Relaxed point defects in InGa4As5 (P21)

Each is one defect in a periodic cell, named by the atoms that it adds and removes. Nearby atoms may have rearranged, and its site needn't be the most stable one. Unless it was free, the lattice is the bulk crystal's, which may come from another functional.

One interstitial H atom (As30Ga24HIn6, charge +1), relaxed in r2SCAN+rVV10:
61
Lattice="6.9922 -6.6595 -0.0007 -3.4981 0 10.0993 -6.9922 -13.319 0.0007" pbc="T T T"
Ga -2.383 -16.688 0.05
Ga 2.321 -13.276 0.023
Ga 4.634 -9.963 0.023
Ga -2.402 -9.923 0.095
As -2.405 -7.485 0.129
As 4.592 -7.515 0.119
As -2.443 -14.227 0.195
As -5.88 -14.007 1.991
As 1.11 -14.011 2.001
In -5.858 -9.975 2.032
In 1.141 -9.946 2.037
As 1.105 -7.335 1.988
As -1.319 -4.178 2.045
In 1.139 -3.31 2.026
As -1.313 -17.53 2.058
Ga -1.217 -13.294 2.09
As -1.309 -10.848 2.054
Ga 5.759 -6.658 2.083
Ga -1.232 -6.624 2.084
Ga -4.661 -13.295 3.991
Ga 2.312 -6.658 4.004
Ga -4.673 -6.628 4.007
Ga -2.36 -16.645 4.079
As -2.385 -14.175 4.055
Ga -2.349 -9.956 4.081
As -2.388 -7.497 4.056
As 4.602 -7.517 4.059
As 2.372 -4.212 4.149
Ga -2.356 -3.32 4.08
As -4.611 -10.849 4.162
As 2.366 -10.842 4.163
As -5.954 -14.223 5.842
As -5.904 -7.492 5.922
As 1.083 -7.514 5.927
As -1.151 -17.508 6.027
Ga -8.208 -13.31 6.026
Ga -1.183 -13.284 5.987
As -1.143 -10.825 6.025
Ga -5.884 -9.934 6.02
Ga -1.194 -6.655 6.019
As -1.175 -4.194 6.037
Ga 1.113 -3.367 6.045
Ga 1.152 -9.965 6.089
Ga -2.264 -16.659 8.027
Ga -2.224 -9.949 8.029
Ga -2.306 -3.316 8.027
As -4.644 -17.31 8.098
As -2.125 -14.192 8.056
In -4.685 -13.975 8.062
H -4.713 -11.921 8.131
As -4.648 -10.39 8.112
As -2.222 -7.506 8.058
In -4.685 -6.613 8.074
In 2.301 -6.637 8.07
As -4.649 -3.999 8.108
As -2.229 -0.86 8.056
As -8.125 -10.864 9.992
As -1.133 -10.84 9.999
As -1.155 -4.203 9.978
Ga -8.187 -13.307 10.077
Ga -1.175 -6.646 10.086

One interstitial H atom (As30Ga24HIn6, charge -1), loosely relaxed in r2SCAN+rVV10:
61
Lattice="6.9922 -6.6595 -0.0007 -3.4981 0 10.0993 -6.9922 -13.319 0.0007" pbc="T T T"
Ga -2.327 -16.66 0.012
Ga 4.642 -9.981 0.008
As -2.404 -14.22 0.103
As -2.397 -7.543 0.128
As 4.599 -7.528 0.112
As -1.321 -10.937 1.936
As -1.275 -17.52 2.046
As -5.865 -14.004 2.006
As 1.107 -14.043 1.984
As 1.103 -7.351 1.963
As -1.3 -4.174 2.037
In 1.165 -3.307 2.036
Ga -1.24 -13.369 2.062
In -5.775 -10.016 2.118
In 1.095 -9.975 2.056
Ga 5.765 -6.655 2.072
Ga -1.241 -6.627 2.09
Ga -4.664 -13.211 4.014
H -0.198 -9.133 3.955
Ga 2.289 -6.697 4.007
Ga -4.734 -6.636 4.014
Ga -2.35 -16.669 4.076
As -2.398 -14.201 4.056
Ga -1.685 -9.766 4.051
As 4.602 -7.526 4.055
As -2.439 -7.44 4.056
Ga -2.357 -3.338 4.08
As 2.362 -10.86 4.174
As -4.362 -10.785 4.166
As 2.373 -4.234 4.165
As -5.89 -14.176 5.91
As -5.907 -7.557 5.938
As 1.076 -7.557 5.943
As -1.117 -17.511 6.023
Ga -1.187 -13.364 6.024
Ga -8.171 -13.32 6.015
Ga -5.781 -10.025 5.991
Ga -1.191 -6.644 6.003
As -1.141 -4.172 6.042
As -1.118 -10.912 6.124
Ga 1.15 -10.012 6.122
Ga 1.149 -3.309 6.07
Ga -2.289 -16.653 8.016
As -2.214 -7.534 8.046
Ga -2.267 -3.311 8.041
As -4.637 -17.342 8.079
As -2.226 -14.203 8.066
In -4.683 -13.304 8.072
As -4.647 -10.681 8.08
Ga -2.297 -9.999 8.059
In -4.682 -6.659 8.078
In 2.304 -6.646 8.054
As -4.597 -4.032 8.124
As -2.219 -0.86 8.053
As -8.15 -10.865 9.982
As -1.118 -10.861 10.011
As -1.109 -4.198 9.989
Ga -8.163 -13.313 10.084
Ga -1.166 -13.314 10.086
Ga -5.884 -9.997 10.074
Ga -1.172 -6.649 10.073

One interstitial H atom (As30Ga24HIn6, atomic moments summing to 0.5 μB), loosely relaxed in r2SCAN+rVV10:
61
Lattice="6.9922 -6.6595 -0.0007 -3.4981 0 10.0993 -6.9922 -13.319 0.0007" pbc="T T T"
Ga -2.309 -16.679 0.003
Ga 2.344 -13.357 0.012
Ga -2.224 -9.974 0.02
Ga 4.651 -10.005 0.033
Ga 2.359 -6.658 0.004
As -2.314 -14.246 0.126
As 4.622 -7.553 0.128
As -2.37 -7.544 0.138
H -5.103 -10.585 0.806
As -5.825 -13.964 1.979
As 1.124 -13.984 2.046
In 1.16 -10.006 2.045
As 1.137 -7.378 2
As -1.269 -4.2 2.047
In 1.183 -3.283 2.024
As -1.36 -17.552 2.051
Ga -1.222 -13.314 2.105
As -1.313 -10.867 2.08
Ga -1.201 -6.656 2.094
Ga 5.791 -6.671 2.083
In -5.958 -9.921 2.294
Ga -4.652 -13.325 4.039
Ga 2.34 -6.67 4.012
Ga -4.644 -6.647 4.049
Ga -2.379 -16.66 4.065
As -2.365 -14.19 4.083
Ga -2.33 -9.983 4.118
As -2.357 -7.523 4.077
As 4.641 -7.532 4.06
Ga -2.303 -3.337 4.085
As 2.423 -10.863 4.174
As 2.35 -4.214 4.177
As -4.579 -10.887 4.274
As -5.881 -14.21 5.95
As 1.123 -7.554 5.934
As -1.123 -17.519 5.97
Ga -8.152 -13.326 6.023
Ga -1.145 -13.33 6.04
As -1.082 -10.862 6.037
As -5.87 -7.553 5.955
Ga -1.148 -6.679 6.033
As -1.127 -4.215 6.048
Ga 1.2 -10.001 6.093
Ga 1.153 -3.344 6.111
Ga -5.821 -10.002 6.16
Ga -2.283 -16.649 7.928
Ga -2.201 -9.993 8.023
Ga -2.281 -3.372 8.029
As -2.199 -0.929 8.029
As -4.602 -17.382 8.1
As -2.188 -14.206 8.067
In -4.649 -13.301 8.08
As -4.529 -10.68 8.123
As -2.175 -7.537 8.072
In -4.647 -6.67 8.091
In 2.343 -6.685 8.08
As -4.621 -4.049 8.121
As -7.801 -11.069 9.519
Ga -8.082 -13.43 10.022
As -1.106 -10.898 10.002
As -1.096 -4.209 9.987
